Relaxed surfaces of La2GaAlO6 (R-3)

Miller indices refer to the conventional cell with roughly a = 5.4 Å, c = 13.2 Å. A slab's termination, or an adsorbate's site, needn't be the most stable one. Unless it was free, the lattice is the bulk crystal's, which may come from another functional.

A (02-21) slab (10 Al, 10 Ga, 20 La and 60 O atoms), relaxed in r2SCAN with the first 36 atoms held:
100
Lattice="5.4491 0 0 0 17.9235 0 0 0 27.2877" pbc="T T F"
O 1.205 0.375 11.549
O 3.929 9.337 11.549
Ga 0 8.133 11.918
Ga 2.725 17.095 11.918
O 1.52 6.93 12.287
O 4.244 15.891 12.287
La 2.725 2.43 12.499
O 5.187 2.417 12.466
La 0 11.392 12.499
O 2.462 11.379 12.466
O 4.192 6.85 12.734
O 1.467 15.812 12.734
Al 2.725 5.686 13.079
Al 0 14.648 13.079
O 1.257 4.522 13.425
O 3.982 13.484 13.425
La 2.725 8.942 13.66
O 0.262 8.955 13.693
La 0 17.903 13.66
O 2.987 17.917 13.693
O 3.929 4.442 13.872
O 1.205 13.404 13.872
Ga 0 3.238 14.241
Ga 2.725 12.2 14.241
O 1.52 2.035 14.61
O 4.244 10.996 14.61
La 0 6.497 14.822
O 2.462 6.484 14.789
O 5.187 15.445 14.789
La 2.725 15.459 14.822
O 4.192 1.955 15.057
O 1.467 10.917 15.057
Al 2.725 0.791 15.402
Al 0 9.753 15.402
O 3.982 8.589 15.748
O 1.257 17.55 15.748
O 3.187 16.734 7.801
O 2.452 2.882 7.919
O 0.521 7.846 7.859
La 0.18 3.15 8.1
O 4.155 5.237 8.556
Al 0.009 6.416 8.644
Al 2.703 15.325 8.666
O 1.205 14.427 8.823
La 2.754 0.706 8.948
O 0.255 0.853 9.001
La 5.411 9.724 8.988
O 1.305 5.285 9.104
O 3.084 9.508 9.12
O 4.04 14.348 9.294
Ga 2.812 4.075 9.466
Ga 0.059 13.124 9.661
O 1.362 11.744 9.918
O 4.273 2.884 10.005
La 2.67 7.409 10.148
La 5.414 16.303 10.148
O 5.097 7.188 10.223
O 2.391 16.251 10.219
O 1.411 2.866 10.422
O 4.161 11.804 10.353
Al 2.725 10.58 10.605
Al 0.017 1.6 10.763
O 1.246 9.354 11.047
O 3.989 0.437 11.084
O 3.008 4.901 11.312
La 2.732 13.744 11.333
La 0.002 4.845 11.397
O 0.279 13.835 11.419
O 0.294 4.081 15.944
La 0.001 13.019 15.939
La 2.738 4.106 15.982
O 3.017 12.983 16.085
O 1.196 8.559 16.238
O 3.934 17.488 16.208
Ga 0.02 16.291 16.547
Ga 2.723 7.275 16.726
O 1.467 14.978 16.904
O 4.219 6.034 16.991
O 2.389 1.601 17.058
O 5.114 10.64 17.059
La 5.412 1.581 17.197
La 2.671 10.484 17.168
O 4.218 14.976 17.335
O 1.31 6.095 17.448
Al 0.059 4.753 17.602
Al 2.798 13.831 17.829
O 4.099 3.595 17.984
O 3.097 8.408 18.242
O 1.338 12.674 18.195
La 5.42 8.147 18.291
La 2.763 17.155 18.346
O 0.265 17.054 18.375
O 1.161 3.511 18.457
Ga 2.715 2.598 18.726
O 4.105 12.71 18.721
Ga 0.002 11.465 18.752
La 0.184 14.726 19.222
O 2.451 14.968 19.344
O 3.326 1.117 19.52
O 0.636 9.987 19.491
